Relaxed surfaces of InBeF5 (C2/c)

Miller indices refer to the conventional cell with roughly a = 7.3 Å, b = 7.7 Å, c = 7.7 Å, beta = 118.5°. A slab's termination, or an adsorbate's site, needn't be the most stable one. Unless it was free, the lattice is the bulk crystal's, which may come from another functional.

A (110) slab (6 Be, 30 F and 6 In atoms), relaxed in r2SCAN+rVV10:
42
Lattice="5.4061 0 0 2.2857 7.2827 0 0 0 28.0556" pbc="T T F"
F 6.042 2.586 7.167
F 4.025 6.948 7.562
Be 3.034 0.326 7.845
F 6.538 6.783 7.79
F 3.062 1.648 8.466
F 2.633 4.529 8.583
In 1.362 2.888 8.947
In 2.71 6.479 9.154
F 5.756 1.171 9.657
F 5.355 4.21 9.748
F 4.469 6.473 10.256
F 6.871 5.984 10.73
Be 5.444 5.367 10.754
F 2.231 2.935 10.852
F 5.096 4.91 12.173
Be 2.147 2.421 12.299
F 0.841 1.605 12.503
F 3.352 1.522 12.659
F 2.1 3.631 13.282
F 7.184 6.53 13.549
In 4.893 1.251 14.028
In 6.036 4.893 14.028
F 4.887 3.256 14.507
F 4.565 6.154 14.773
F 1.027 0.981 15.397
F 3.539 0.897 15.552
Be 2.232 0.082 15.757
F 1.57 4.876 15.883
F 4.434 6.85 17.203
F 5.201 3.802 17.325
Be 6.627 4.418 17.302
F 2.196 3.313 17.8
F 6.717 5.576 18.307
F 4.03 1.332 18.399
In 3.955 3.307 18.901
In 5.303 6.898 19.109
F 4.032 5.256 19.472
F 1.318 0.855 19.589
Be 1.346 2.177 20.211
F 5.534 3.003 20.265
F 2.64 2.837 20.493
F 6.029 7.2 20.889
